Relaxed structures: P4/mcc NbTe4(100) on P63/mmc MoS2(0001)

3 cells of NbTe4(100) on 15 of MoS2(0001), with [011] along [11-20]; the film is strained by +1.5% and −4.8% in the plane and +0.4% along its normal. The learned potential PET-MAD placed the film on the substrate, for up to three pairs of terminations. DFT then relaxed up to 6 Å on each side of the interface, with the rest of the substrate held and the rest of the film rigid, and the same atoms of each slab alone.

The interface (60 Mo, 12 Nb, 120 S and 48 Te atoms), relaxed in r2SCAN+rVV10:
240
Lattice="-9.5243 0 0 4.7622 -13.7471 0 0 0 50.4" pbc="T T F"
S -3.176 -12.829 7.37
S -0.001 -12.829 7.37
S 3.174 -12.829 7.37
S -4.763 -10.08 7.37
S -1.589 -10.08 7.37
S 1.586 -10.08 7.37
S -6.351 -7.33 7.37
S -3.176 -7.33 7.37
S -0.001 -7.33 7.37
S -4.763 -4.581 7.37
S -1.589 -4.581 7.37
S 1.586 -4.581 7.37
S -6.351 -1.832 7.37
S -3.176 -1.832 7.37
S -0.001 -1.832 7.37
Mo -4.764 -11.914 8.925
Mo -1.59 -11.914 8.925
Mo 1.585 -11.914 8.925
Mo -3.177 -9.164 8.925
Mo -0.002 -9.164 8.925
Mo 3.173 -9.164 8.925
Mo -4.764 -6.415 8.925
Mo -1.59 -6.415 8.925
Mo 1.585 -6.415 8.925
Mo -6.352 -3.666 8.925
Mo -3.177 -3.666 8.925
Mo -0.002 -3.666 8.925
Mo -7.939 -0.916 8.925
Mo -4.764 -0.916 8.925
Mo -1.59 -0.916 8.925
S -3.177 -12.829 10.481
S -0.002 -12.829 10.481
S 3.173 -12.829 10.481
S -4.764 -10.079 10.481
S -1.589 -10.079 10.481
S 1.585 -10.079 10.481
S -6.352 -7.33 10.481
S -3.177 -7.33 10.481
S -0.002 -7.33 10.481
S -4.764 -4.58 10.481
S -1.589 -4.58 10.481
S 1.585 -4.58 10.481
S -6.352 -1.831 10.481
S -3.177 -1.831 10.481
S -0.002 -1.831 10.481
S -4.762 -11.914 13.531
S -1.587 -11.914 13.531
S 1.587 -11.914 13.531
S -3.175 -9.165 13.531
S 0 -9.165 13.531
S 3.175 -9.165 13.531
S -4.762 -6.415 13.531
S -1.587 -6.415 13.531
S 1.587 -6.415 13.531
S -6.35 -3.666 13.531
S -3.175 -3.666 13.531
S 0 -3.666 13.531
S -7.937 -0.916 13.531
S -4.762 -0.916 13.531
S -1.587 -0.916 13.531
Mo -3.175 -12.831 15.087
Mo 0 -12.831 15.087
Mo 3.175 -12.831 15.087
Mo -4.762 -10.081 15.087
Mo -1.587 -10.081 15.087
Mo 1.587 -10.081 15.087
Mo -6.35 -7.332 15.087
Mo -3.175 -7.332 15.087
Mo 0 -7.332 15.087
Mo -4.762 -4.582 15.087
Mo -1.587 -4.582 15.087
Mo 1.587 -4.582 15.087
Mo -6.349 -1.833 15.087
Mo -3.175 -1.833 15.087
Mo 0 -1.833 15.087
S -4.762 -11.914 16.642
S -1.587 -11.914 16.642
S 1.587 -11.914 16.642
S -3.175 -9.165 16.642
S 0 -9.165 16.642
S 3.175 -9.165 16.642
S -4.762 -6.415 16.642
S -1.587 -6.415 16.642
S 1.587 -6.415 16.642
S -6.35 -3.666 16.642
S -3.175 -3.666 16.642
S 0 -3.666 16.642
S -7.937 -0.916 16.642
S -4.762 -0.916 16.642
S -1.587 -0.916 16.642
S -3.175 -12.831 19.732
S 0 -12.831 19.732
S 3.175 -12.831 19.732
S -4.762 -10.081 19.732
S -1.587 -10.081 19.732
S 1.587 -10.081 19.732
S -6.35 -7.332 19.732
S -3.175 -7.332 19.732
S 0 -7.332 19.732
S -4.762 -4.582 19.732
S -1.587 -4.582 19.732
S 1.587 -4.582 19.732
S -6.349 -1.833 19.732
S -3.175 -1.833 19.732
S 0 -1.833 19.732
Mo -4.762 -11.914 21.288
Mo -1.587 -11.914 21.288
Mo 1.587 -11.914 21.288
Mo -3.175 -9.165 21.288
Mo 0 -9.165 21.288
Mo 3.175 -9.165 21.288
Mo -4.762 -6.415 21.288
Mo -1.587 -6.415 21.288
Mo 1.587 -6.415 21.288
Mo -6.35 -3.666 21.288
Mo -3.175 -3.666 21.288
Mo 0 -3.666 21.288
Mo -7.937 -0.916 21.288
Mo -4.762 -0.916 21.288
Mo -1.587 -0.916 21.288
S -3.175 -12.831 22.843
S 0 -12.831 22.843
S 3.175 -12.831 22.843
S -4.762 -10.081 22.843
S -1.587 -10.081 22.843
S 1.587 -10.081 22.843
S -6.35 -7.332 22.843
S -3.175 -7.332 22.843
S 0 -7.332 22.843
S -4.762 -4.582 22.843
S -1.587 -4.582 22.843
S 1.587 -4.582 22.843
S -6.349 -1.833 22.843
S -3.175 -1.833 22.843
S 0 -1.833 22.843
S -1.583 -11.913 25.949
S 1.59 -11.908 25.943
S -6.346 -9.164 25.95
S -0.001 -9.168 25.942
S -4.765 -6.419 25.941
S -1.597 -6.424 25.931
S 1.586 -6.419 25.926
S -6.347 -3.655 25.927
S -3.182 -3.662 25.926
S -0.006 -3.656 25.912
S -7.93 -0.9 25.939
S -4.76 -0.912 25.94
S -1.591 -0.905 25.931
S -4.755 -11.904 25.952
S -3.176 -9.167 25.953
Mo -3.171 -12.826 27.508
Mo 0.008 -12.832 27.499
Mo 3.178 -12.826 27.494
Mo -4.762 -10.076 27.513
Mo -1.582 -10.081 27.504
Mo 1.587 -10.075 27.5
Mo -6.353 -7.327 27.497
Mo -3.178 -7.329 27.501
Mo -0.007 -7.329 27.486
Mo -4.769 -4.58 27.485
Mo -1.592 -4.583 27.471
Mo 1.584 -4.573 27.467
Mo -6.35 -1.83 27.493
Mo -3.171 -1.833 27.491
Mo -0.001 -1.822 27.476
S 1.573 -6.393 29.017
S -6.358 -3.666 29.047
S -3.174 -3.676 29.032
S -0.009 -3.659 29
S -1.581 -0.915 29.045
S -4.766 -11.913 29.064
S -1.571 -11.918 29.053
S 1.597 -11.909 29.052
S -3.165 -9.162 29.059
S 0.002 -9.155 29.061
S 3.166 -9.156 29.064
S -4.768 -6.403 29.055
S -1.587 -6.405 29.051
S -7.94 -0.92 29.057
S -4.757 -0.927 29.05
Te 0.312 -12.918 32.328
Te -2.904 -11.454 32.334
Te -2.884 -2.313 32.337
Te -4.435 -8.316 32.352
Te 1.88 -6.934 32.388
Te 0.368 -3.77 32.379
Te 3.161 -10.27 33.528
Te -0.954 -9.538 33.519
Te -1.595 -5.695 33.531
Te -5.714 -4.968 33.536
Te -6.368 -1.106 33.51
Te -0.956 -0.38 33.511
Nb -1.283 -12.197 34.585
Nb -3.657 -9.903 34.599
Nb -6.035 -7.621 34.629
Nb 1.105 -5.335 34.629
Nb -1.276 -3.033 34.598
Nb -3.662 -0.74 34.584
Te -4.005 -12.614 35.509
Te 1.445 -11.785 35.508
Te 0.756 -8.044 35.539
Te -3.303 -7.204 35.528
Te -4.006 -3.442 35.511
Te -8.075 -2.614 35.526
Te -1.798 -10.364 36.767
Te -5.508 -9.47 36.782
Te -6.554 -5.776 36.79
Te -0.763 -4.87 36.78
Te -1.805 -1.19 36.763
Te -5.52 -0.286 36.76
Te 0.63 -12.605 38.937
Te -3.185 -11.795 38.933
Te -4.132 -8.023 38.937
Te 1.577 -7.213 38.933
Te 0.63 -3.441 38.937
Te -3.185 -2.63 38.933
Te 3.144 -10.332 40.203
Te -0.931 -9.49 40.203
Te -1.618 -5.75 40.203
Te -5.693 -4.908 40.203
Te -6.38 -1.167 40.203
Te -0.931 -0.326 40.203
Nb -1.274 -12.202 41.069
Nb -3.655 -9.912 41.078
Nb -6.036 -7.62 41.069
Nb 1.107 -5.329 41.078
Nb -1.274 -3.037 41.069
Nb -3.655 -0.747 41.078
Te -3.943 -12.55 42.205
Te 1.393 -11.856 42.211
Te 0.819 -7.968 42.205
Te -3.369 -7.273 42.211
Te -3.943 -3.386 42.205
Te -8.131 -2.691 42.211
Te -2.029 -10.619 43.316
Te -5.28 -9.203 43.318
Te -6.791 -6.037 43.316
Te -0.518 -4.62 43.318
Te -2.029 -1.455 43.316
Te -5.28 -0.038 43.318

The strained slab of P4/mcc NbTe4(100) alone (12 Nb and 48 Te atoms), relaxed in r2SCAN+rVV10:
60
Lattice="-9.5243 0 0 4.7622 -13.7471 0 0 0 24" pbc="T T F"
Te 0.319 -12.925 6.444
Te -2.88 -11.46 6.445
Te -4.444 -8.344 6.444
Te 1.883 -6.878 6.444
Te 0.319 -3.761 6.444
Te -2.88 -2.296 6.446
Te 3.159 -10.266 7.648
Te -0.957 -9.534 7.649
Te -1.603 -5.683 7.648
Te -5.717 -4.952 7.649
Te -6.366 -1.101 7.648
Te -0.957 -0.37 7.649
Nb -1.28 -12.192 8.713
Nb -3.662 -9.9 8.713
Nb -6.043 -7.609 8.713
Nb 1.103 -5.32 8.712
Nb -1.279 -3.028 8.713
Nb -3.663 -0.735 8.713
Te -4.001 -12.602 9.636
Te 1.44 -11.782 9.636
Te 0.761 -8.021 9.636
Te -3.322 -7.2 9.636
Te -4 -3.438 9.636
Te -8.084 -2.618 9.636
Te -1.803 -10.352 10.887
Te -5.52 -9.45 10.888
Te -6.565 -5.77 10.887
Te -0.757 -4.867 10.888
Te -1.803 -1.188 10.887
Te -5.52 -0.285 10.888
Te 0.627 -12.598 13.049
Te -3.188 -11.787 13.045
Te -4.135 -8.015 13.049
Te 1.574 -7.205 13.045
Te 0.627 -3.433 13.049
Te -3.188 -2.623 13.045
Te 3.142 -10.324 14.315
Te -0.933 -9.483 14.314
Te -1.621 -5.742 14.315
Te -5.696 -4.9 14.314
Te -6.383 -1.159 14.315
Te -0.933 -0.318 14.314
Nb -1.276 -12.194 15.181
Nb -3.658 -9.904 15.19
Nb -6.038 -7.612 15.181
Nb 1.104 -5.322 15.19
Nb -1.276 -3.029 15.181
Nb -3.658 -0.739 15.19
Te -3.946 -12.543 16.317
Te 1.39 -11.848 16.323
Te 0.816 -7.96 16.317
Te -3.372 -7.266 16.323
Te -3.946 -3.378 16.317
Te -8.134 -2.683 16.323
Te -2.032 -10.612 17.428
Te -5.283 -9.195 17.43
Te -6.794 -6.029 17.428
Te -0.521 -4.612 17.43
Te -2.032 -1.447 17.428
Te -5.283 -0.03 17.43
